Relaxed structures: Fm-3m HoAs(100) on Im-3m W(100)

5 cells of HoAs(100) on 8 of W(100), with [031] along [01-1]; the film is strained by −1.9% and −1.9% in the plane and +0.7% along its normal. The learned potential PET-MAD placed the film on the substrate, for up to three pairs of terminations. DFT then relaxed up to 6 Å on each side of the interface, with the rest of the substrate held and the rest of the film rigid, and the same atoms of each slab alone.

The interface (20 As, 20 Ho and 64 W atoms), relaxed in r2SCAN+rVV10:
104
Lattice="6.3177 6.3177 0 -6.3177 6.3177 0 0 0 35.84" pbc="T T F"
W -1.573 1.579 6.856
W -4.732 4.738 6.856
W -1.573 4.738 6.856
W 1.586 4.738 6.856
W -4.732 7.897 6.856
W -1.573 7.897 6.856
W 1.586 7.897 6.856
W -1.573 11.055 6.856
W -3.156 3.159 8.251
W 0.002 3.159 8.251
W -6.315 6.318 8.251
W -3.156 6.318 8.251
W 0.002 6.318 8.251
W 3.161 6.318 8.251
W -3.156 9.477 8.251
W 0.002 9.477 8.251
W -1.579 1.579 9.901
W 1.58 1.579 9.901
W -4.738 4.738 9.901
W -1.579 4.738 9.901
W 1.58 4.738 9.901
W 4.739 4.738 9.901
W -1.579 7.897 9.901
W 1.58 7.897 9.901
W 0 0 11.445
W -3.159 3.159 11.445
W 0 3.159 11.445
W 3.159 3.159 11.445
W -3.159 6.318 11.445
W 0 6.318 11.445
W 3.159 6.318 11.445
W 0 9.476 11.445
W 1.579 1.58 13.047
W 1.58 7.898 13.047
W -1.569 1.581 13.052
W -1.579 4.739 13.053
W 1.579 4.748 13.051
W 4.738 4.738 13.052
W -1.589 7.896 13.051
W 1.581 11.046 13.052
W -3.133 3.14 14.612
W 0.02 3.185 14.612
W 3.154 3.175 14.591
W -3.179 6.293 14.612
W -0.025 6.338 14.612
W 3.175 6.323 14.591
W -0.016 9.472 14.591
W 0.005 12.62 14.591
W -1.513 1.574 16.222
W 1.579 1.579 16.193
W -1.579 4.739 16.238
W 1.586 4.806 16.221
W -1.646 7.904 16.222
W 1.58 7.898 16.193
W 1.573 10.99 16.223
W 4.738 4.739 16.285
W 3.024 3.134 17.685
W -6.186 6.341 17.683
W 3.134 6.453 17.685
W 0.024 9.345 17.683
W -2.924 2.978 17.792
W 0.185 3.396 17.792
W -3.337 6.087 17.792
W -0.233 6.499 17.792
As -1.578 4.741 19.386
Ho 4.739 4.741 19.913
As -5.238 6.145 20.05
As 2.082 3.339 20.053
As 3.337 7.399 20.052
As -0.176 8.402 20.051
Ho -0.483 2.106 20.283
Ho 1.057 5.837 20.284
Ho -2.672 7.376 20.284
Ho 2.105 9.965 20.282
As 4.74 4.743 22.94
Ho 2.223 3.471 23.022
Ho -5.378 6.014 23.022
Ho 3.468 7.26 23.022
Ho -0.306 8.543 23.022
As -0.329 2.226 23.069
Ho -1.578 4.742 23.121
As 0.939 5.991 23.069
As -2.827 7.259 23.069
As 2.223 9.811 23.069
Ho -0.314 2.215 25.933
As 2.212 3.479 25.901
As -1.578 4.743 25.901
Ho 4.74 4.742 25.933
As -5.369 6.007 25.901
Ho 0.95 6.005 25.933
Ho -2.841 7.269 25.933
As 3.476 7.27 25.901
As -0.315 8.534 25.901
Ho 2.213 9.796 25.933
Ho 2.212 3.481 28.746
Ho -1.579 4.744 28.746
Ho -5.369 6.008 28.746
Ho 3.475 7.271 28.746
Ho -0.315 8.535 28.746
As -0.314 2.217 28.904
As 4.74 4.744 28.904
As 0.95 6.007 28.904
As -2.841 7.271 28.904
As 2.213 9.798 28.904

The strained slab of Fm-3m HoAs(100) alone (20 As and 20 Ho atoms), relaxed in r2SCAN+rVV10:
40
Lattice="6.3177 6.3177 0 -6.3177 6.3177 0 0 0 22.4" pbc="T T F"
As 2.215 3.48 6.802
As -1.576 4.744 6.802
As -5.367 6.007 6.802
As 3.478 7.271 6.802
As -0.313 8.534 6.802
Ho -0.313 2.217 6.975
Ho 4.742 4.744 6.975
Ho 0.951 6.007 6.975
Ho -2.84 7.271 6.975
Ho 2.215 9.798 6.975
Ho 2.216 3.478 9.747
Ho -1.575 4.742 9.747
Ho -5.366 6.005 9.747
Ho 3.479 7.269 9.747
Ho -0.312 8.532 9.747
As -0.312 2.215 9.789
As 4.743 4.742 9.789
As 0.952 6.005 9.789
As -2.839 7.269 9.789
As 2.215 9.796 9.789
As 2.216 3.476 12.644
As -1.574 4.74 12.644
As -5.365 6.003 12.644
As 3.48 7.267 12.644
As -0.311 8.53 12.644
Ho -0.31 2.211 12.675
Ho 0.954 6.002 12.675
Ho -2.837 7.266 12.675
Ho 2.218 9.793 12.675
Ho -1.573 11.056 12.675
Ho 2.216 3.477 15.488
Ho -1.574 4.741 15.488
Ho -5.365 6.004 15.488
Ho 3.48 7.268 15.488
Ho -0.311 8.531 15.488
As -0.31 2.213 15.646
As 0.954 6.004 15.646
As -2.837 7.268 15.646
As 2.217 9.795 15.646
As -1.573 11.058 15.646
